Relaxed structures: R-3c AlF3(11-20) on P42/mcm AgTaF6(102)

2 cells of AlF3(11-20) on 1 of AgTaF6(102), with [1-10-1] along [010]; the film is strained by +1.5% and −4.2% in the plane and +0.5% along its normal. The learned potential PET-MAD placed the film on the substrate, for up to three pairs of terminations. DFT then relaxed up to 6 Å on each side of the interface, with the rest of the substrate held and the rest of the film rigid, and the same atoms of each slab alone.

The interface (12 Ag, 32 Al, 168 F and 12 Ta atoms), relaxed in r2SCAN+rVV10:
224
Lattice="4.9509 0 0 0 13.5685 0 0 0 53.76" pbc="T T F"
F 3.425 0.678 6.776
F 1.529 7.424 6.757
F 3.648 5.95 7.755
F 1.317 12.745 7.756
F 3.524 8.758 7.921
F 1.431 1.985 7.955
Ta 2.535 0.473 8.403
Ta 2.424 7.249 8.387
Ag 0.07 3.769 8.725
Ag 4.858 10.542 8.738
F 1.269 5.816 8.921
F 3.698 12.606 8.917
F 1.169 8.448 9.242
F 3.79 1.662 9.273
F 1.616 0.422 10.098
F 3.34 7.22 10.084
F 3.346 4.402 10.295
F 1.604 11.178 10.293
F 1.073 3.183 11.04
F 3.873 9.955 11.043
F 1.515 5.771 11.688
F 3.441 12.544 11.681
Ag 0.061 0.762 11.814
Ag 4.875 7.537 11.821
Ta 2.458 4.142 11.964
Ta 2.49 10.922 11.964
F 3.405 2.506 12.195
F 1.541 9.286 12.197
F 3.829 5.083 12.884
F 1.121 11.867 12.884
F 1.516 3.879 13.592
F 3.435 10.664 13.592
F 1.516 1.138 13.71
F 3.435 7.923 13.71
F 1.121 6.719 14.418
F 3.829 13.504 14.418
F 3.435 2.539 15.023
F 1.516 9.323 15.023
Ta 2.475 0.923 15.344
Ag 0 4.315 15.344
Ta 2.475 7.708 15.344
Ag 0 11.1 15.344
F 3.435 6.091 15.665
F 1.516 12.876 15.665
F 1.121 1.911 16.269
F 3.829 8.696 16.269
F 3.435 0.708 16.977
F 1.516 7.492 16.977
F 1.516 4.751 17.095
F 3.435 11.536 17.095
F 3.829 3.548 17.803
F 1.121 10.332 17.803
F 3.435 6.152 18.407
F 1.516 12.936 18.407
Ag 0 1.144 18.729
Ta 2.475 4.536 18.729
Ag 0 7.928 18.729
Ta 2.475 11.32 18.729
F 1.516 2.92 19.05
F 3.435 9.704 19.05
F 1.121 5.524 19.654
F 3.829 12.309 19.654
F 3.435 4.321 20.362
F 1.516 11.105 20.362
F 3.435 1.58 20.48
F 1.516 8.364 20.48
F 1.121 0.377 21.188
F 3.829 7.161 21.188
F 3.431 9.767 21.867
F 1.602 2.899 21.97
Ta 2.543 1.247 22.11
Ta 2.477 8.146 22.096
Ag 4.938 4.684 22.274
F 3.378 13.11 22.273
Ag 0.169 11.5 22.376
F 1.502 6.534 22.479
F 4.028 2.068 23.001
F 1.063 9.127 22.967
F 3.024 4.468 23.748
F 1.737 0.965 23.812
F 3.296 7.937 23.793
F 1.843 11.693 24.132
F 4.135 10.508 24.75
F 4.027 12.893 24.997
F 1.121 4.059 25.134
F 4.254 5.924 25.092
Ag 0.248 8.249 25.222
Ag 0.121 1.511 25.334
Ta 2.853 4.758 25.626
Ta 2.833 11.587 25.722
F 2.027 9.837 25.813
F 3.259 2.898 25.858
F 1.915 6.392 25.943
F 1.831 13.167 26.19
F 4.394 11.356 27.123
F 4.296 4.697 27.174
F 4.211 0.495 27.42
F 4.272 7.376 27.373
F 1.911 4.483 27.517
F 2.013 11.332 27.676
F 0.508 2.496 28.011
F 0.574 9.308 28.063
Al 0.446 4.234 28.482
Al 0.48 11.019 28.54
Al 0.333 0.855 28.658
Al 0.357 7.659 28.661
F 0.521 5.944 29.043
F 0.48 12.715 29.1
F 1.888 1.133 29.493
F 1.914 7.918 29.506
F 3.977 3.846 29.561
F 3.967 10.625 29.561
F 1.464 3.859 29.948
F 1.446 10.64 30.023
F 4.335 1.207 30.073
F 4.348 7.983 30.073
F 2.925 5.899 30.462
F 2.917 12.685 30.469
Al 2.854 0.8 31.003
Al 2.897 4.192 30.958
Al 2.868 7.579 31.011
Al 2.908 10.979 30.979
F 2.83 2.496 31.507
F 2.868 9.277 31.52
F 1.393 0.424 31.957
F 4.326 4.547 31.994
F 1.4 7.206 31.961
F 4.349 11.34 31.985
F 3.872 0.446 32.444
F 1.859 4.558 32.405
F 3.881 7.212 32.448
F 1.876 11.346 32.429
F 0.409 2.486 32.878
F 0.407 9.272 32.877
Al 0.406 0.794 33.414
Al 0.408 4.186 33.414
Al 0.406 7.578 33.414
Al 0.408 10.97 33.414
F 0.402 5.882 33.949
F 0.402 12.666 33.949
F 1.864 1.17 34.397
F 3.899 3.815 34.394
F 1.864 7.955 34.397
F 3.899 10.599 34.394
F 4.342 1.17 34.842
F 1.416 3.816 34.85
F 4.342 7.954 34.842
F 1.416 10.6 34.85
F 2.882 5.881 35.29
F 2.882 12.666 35.29
Al 2.883 0.794 35.824
Al 2.881 4.186 35.825
Al 2.883 7.578 35.824
Al 2.881 10.97 35.825
F 2.877 2.49 36.36
F 2.877 9.274 36.36
F 1.424 0.423 36.805
F 4.34 4.562 36.807
F 1.424 7.207 36.805
F 4.34 11.347 36.807
F 3.891 0.424 37.26
F 1.866 4.562 37.253
F 3.891 7.208 37.26
F 1.866 11.346 37.253
F 0.407 2.489 37.7
F 0.407 9.274 37.7
Al 0.406 0.794 38.235
Al 0.408 4.186 38.235
Al 0.406 7.578 38.235
Al 0.408 10.97 38.235
F 0.402 5.882 38.77
F 0.402 12.666 38.77
F 1.864 1.17 39.218
F 3.899 3.815 39.215
F 1.864 7.955 39.218
F 3.899 10.599 39.215
F 4.342 1.17 39.664
F 1.416 3.816 39.671
F 4.342 7.954 39.664
F 1.416 10.6 39.671
F 2.882 5.881 40.111
F 2.882 12.666 40.111
Al 2.883 0.794 40.645
Al 2.881 4.186 40.646
Al 2.883 7.578 40.645
Al 2.881 10.97 40.646
F 2.877 2.49 41.181
F 2.877 9.274 41.181
F 1.402 0.436 41.619
F 1.402 7.221 41.619
F 4.342 4.559 41.65
F 4.342 11.343 41.65
F 3.871 0.424 42.095
F 1.885 4.54 42.097
F 3.871 7.208 42.095
F 1.885 11.324 42.097
F 0.393 2.5 42.542
F 0.393 9.284 42.542
Al 0.377 0.797 43.062
Al 0.435 4.196 43.079
Al 0.377 7.581 43.062
Al 0.435 10.98 43.079
F 0.425 5.891 43.582
F 0.425 12.675 43.582
F 1.842 1.2 43.991
F 1.842 7.985 43.991
F 3.972 3.794 44.091
F 3.972 10.578 44.091
F 4.368 1.111 44.574
F 1.424 3.882 44.583
F 4.368 7.895 44.574
F 1.424 10.666 44.583
F 2.937 5.887 44.775
F 2.937 12.671 44.775
Al 2.801 0.786 45.405
Al 2.801 7.571 45.405
Al 2.939 4.204 45.459
Al 2.939 10.988 45.459
F 2.919 2.48 45.966
F 2.919 9.264 45.966
F 1.839 0.33 46.674
F 1.839 7.114 46.674
F 3.486 4.737 46.915
F 3.486 11.521 46.915

The strained slab of R-3c AlF3(11-20) alone (32 Al and 96 F atoms), relaxed in r2SCAN+rVV10:
128
Lattice="4.9509 0 0 0 13.5685 0 0 0 33.6" pbc="T T F"
F 4.355 0.285 7.103
F 1.293 4.704 7.054
F 4.353 7.068 7.103
F 1.294 11.49 7.058
F 0.386 2.488 7.837
F 0.386 9.274 7.843
Al 0.303 0.785 8.391
Al 0.459 4.197 8.38
Al 0.303 7.568 8.389
Al 0.459 10.983 8.383
F 0.393 5.881 9.044
F 0.388 12.668 9.047
F 1.86 1.1 9.228
F 3.86 3.877 9.22
F 1.859 7.885 9.23
F 3.862 10.663 9.225
F 4.286 1.208 9.793
F 1.447 3.781 9.772
F 4.289 7.994 9.792
F 1.444 10.563 9.776
F 2.869 5.886 10.231
F 2.868 12.669 10.231
Al 2.833 0.793 10.737
Al 2.891 4.191 10.734
Al 2.836 7.578 10.736
Al 2.888 10.976 10.736
F 2.858 2.492 11.264
F 2.858 9.276 11.267
F 1.375 0.437 11.704
F 4.35 4.546 11.701
F 1.377 7.223 11.704
F 4.346 11.329 11.704
F 3.86 0.437 12.181
F 1.86 4.553 12.175
F 3.859 7.222 12.182
F 1.863 11.34 12.181
F 0.387 2.492 12.619
F 0.385 9.277 12.62
Al 0.386 0.796 13.155
Al 0.388 4.188 13.155
Al 0.386 7.58 13.155
Al 0.388 10.972 13.155
F 0.382 5.884 13.69
F 0.382 12.668 13.69
F 1.845 1.173 14.138
F 3.88 3.817 14.135
F 1.845 7.957 14.138
F 3.88 10.601 14.135
F 4.322 1.172 14.583
F 1.396 3.818 14.591
F 4.322 7.956 14.583
F 1.396 10.602 14.591
F 2.862 5.884 15.031
F 2.862 12.668 15.031
Al 2.863 0.796 15.565
Al 2.862 4.188 15.566
Al 2.863 7.58 15.565
Al 2.862 10.972 15.566
F 2.858 2.492 16.101
F 2.858 9.276 16.101
F 1.404 0.425 16.546
F 4.32 4.565 16.548
F 1.404 7.209 16.546
F 4.32 11.349 16.548
F 3.871 0.426 17.001
F 1.847 4.564 16.994
F 3.871 7.21 17.001
F 1.847 11.348 16.994
F 0.387 2.491 17.441
F 0.387 9.276 17.441
Al 0.386 0.796 17.976
Al 0.388 4.188 17.976
Al 0.386 7.58 17.976
Al 0.388 10.972 17.976
F 0.382 5.884 18.511
F 0.382 12.668 18.511
F 1.845 1.173 18.959
F 3.88 3.817 18.956
F 1.845 7.957 18.959
F 3.88 10.601 18.956
F 4.322 1.172 19.405
F 1.396 3.818 19.412
F 4.322 7.956 19.405
F 1.396 10.602 19.412
F 2.862 5.884 19.852
F 2.862 12.668 19.852
Al 2.863 0.796 20.386
Al 2.862 4.188 20.387
Al 2.863 7.58 20.386
Al 2.862 10.972 20.387
F 2.858 2.492 20.922
F 2.858 9.276 20.922
F 1.382 0.439 21.36
F 4.322 4.561 21.391
F 1.382 7.223 21.36
F 4.322 11.345 21.391
F 3.851 0.426 21.836
F 1.865 4.542 21.838
F 3.851 7.21 21.836
F 1.865 11.326 21.838
F 0.373 2.502 22.283
F 0.373 9.287 22.283
Al 0.357 0.799 22.803
Al 0.415 4.198 22.82
Al 0.357 7.583 22.803
Al 0.415 10.982 22.82
F 0.405 5.893 23.323
F 0.405 12.677 23.323
F 1.823 1.203 23.732
F 1.823 7.987 23.732
F 3.952 3.796 23.832
F 3.952 10.58 23.832
F 4.348 1.113 24.315
F 1.404 3.884 24.324
F 4.348 7.897 24.315
F 1.404 10.668 24.324
F 2.917 5.889 24.516
F 2.917 12.674 24.516
Al 2.781 0.788 25.146
Al 2.781 7.573 25.146
Al 2.92 4.206 25.2
Al 2.92 10.99 25.2
F 2.9 2.482 25.707
F 2.9 9.266 25.707
F 1.82 0.332 26.415
F 1.82 7.116 26.415
F 3.466 4.739 26.656
F 3.466 11.523 26.656
